Relaxed crystal structures

CaRhO3 (P21/m), relaxed in r2SCAN:
{"group": "P2_1/m", "cell": {"a": 8.851, "b": 3.125, "c": 12.462, "beta": 104.01}, "sites": [["Ca", "2e", 0.0067, 0.25, 0.3502], ["Ca", "2e", 0.331, 0.25, 0.053], ["Ca", "2e", 0.3852, 0.25, 0.3331], ["Rh", "2e", 0.3549, 0.25, 0.8067], ["Rh", "2e", 0.7292, 0.25, 0.4562], ["Rh", "2e", 0.9993, 0.25, 0.8919], ["O", "2e", 0.1251, 0.25, 0.7853], ["O", "2e", 0.1243, 0.25, 0.18], ["O", "2e", 0.1278, 0.25, 0.5478], ["O", "2e", 0.4138, 0.25, 0.5503], ["O", "2e", 0.5799, 0.25, 0.8087], ["O", "2e", 0.6082, 0.25, 0.0857], ["O", "2e", 0.6726, 0.25, 0.294], ["O", "2e", 0.7871, 0.25, 0.6176], ["O", "2e", 0.883, 0.25, 0.0145]]}

CaRhO3 (Pnma), relaxed in r2SCAN:
{"group": "Pnma", "cell": {"a": 6.556, "b": 3.139, "c": 10.95}, "sites": [["Ca", "4c", 0.4256, 0.25, 0.6824], ["Rh", "4c", 0.1766, 0.25, 0.4479], ["O", "4c", 0.1681, 0.25, 0.01], ["O", "4c", 0.3049, 0.25, 0.2884], ["O", "4c", 0.0019, 0.25, 0.6025]]}

CaRhO3 (R-3), relaxed in r2SCAN:
{"group": "R-3", "cell": {"a": 5.379, "c": 14.853}, "sites": [["Ca", "6c", 0, 0, 0.3641], ["Rh", "6c", 0, 0, 0.1619], ["O", "18f", 0.3192, 0.041, 0.2403]]}

CaRhO3 (I4/m), relaxed in r2SCAN:
{"group": "I4/m", "cell": {"a": 12.152, "c": 3.129}, "sites": [["Ca", "8h", 0.1746, 0.1124, 0], ["Rh", "8h", 0.4194, 0.1665, 0], ["O", "8h", 0.3629, 0.0149, 0], ["O", "8h", 0.461, 0.3246, 0], ["O", "8h", 0.1826, 0.3097, 0]]}

CaRhO3 (I4/m), relaxed in HSE06:
{"group": "I4/m", "cell": {"a": 12.152, "c": 3.121}, "sites": [["Ca", "8h", 0.1746, 0.1144, 0], ["Rh", "8h", 0.42, 0.1654, 0], ["O", "8h", 0.3635, 0.0163, 0], ["O", "8h", 0.462, 0.3213, 0], ["O", "8h", 0.1809, 0.3093, 0]]}

CaRhO3 (C2/m), relaxed in r2SCAN:
{"group": "C2/m", "cell": {"a": 5.527, "b": 9.028, "c": 5.788, "beta": 107.97}, "sites": [["Ca", "2a", 0, 0, 0], ["Ca", "2d", 0.5, 0, 0.5], ["Rh", "4g", 0, 0.3298, 0], ["O", "8j", 0.2618, 0.1821, 0.1992], ["O", "4i", 0.6901, 0, 0.1954]]}

CaRhO3 (Pnma), relaxed in r2SCAN:
{"group": "Pnma", "cell": {"a": 24.161, "b": 3.126, "c": 8.86}, "sites": [["Ca", "4c", 0.1748, 0.75, 0.1112], ["Ca", "4c", 0.0268, 0.75, 0.6872], ["Ca", "4c", 0.1674, 0.75, 0.7268], ["Rh", "4c", 0.0966, 0.25, 0.4207], ["Rh", "4c", 0.2281, 0.75, 0.4201], ["Rh", "4c", 0.054, 0.25, 0.0362], ["O", "4c", 0.1071, 0.25, 0.1984], ["O", "4c", 0.0899, 0.75, 0.9371], ["O", "4c", 0.226, 0.25, 0.2782], ["O", "4c", 0.2253, 0.25, 0.563], ["O", "4c", 0.096, 0.25, 0.6448], ["O", "4c", 0.0428, 0.75, 0.4213], ["O", "4c", 0.1471, 0.75, 0.4267], ["O", "4c", 0.3089, 0.75, 0.418], ["O", "4c", 0.0072, 0.75, 0.1221]]}

CaRhO3 (Pbam), relaxed in r2SCAN:
{"group": "Pbam", "cell": {"a": 6.413, "b": 11.478, "c": 3.064}, "sites": [["Ca", "4h", 0.2829, 0.2512, 0.5], ["Rh", "2a", 0, 0, 0], ["Rh", "2d", 0, 0.5, 0.5], ["O", "4g", 0.0332, 0.1706, 0], ["O", "4g", 0.4866, 0.113, 0], ["O", "4h", 0.1947, -0.0198, 0.5]]}
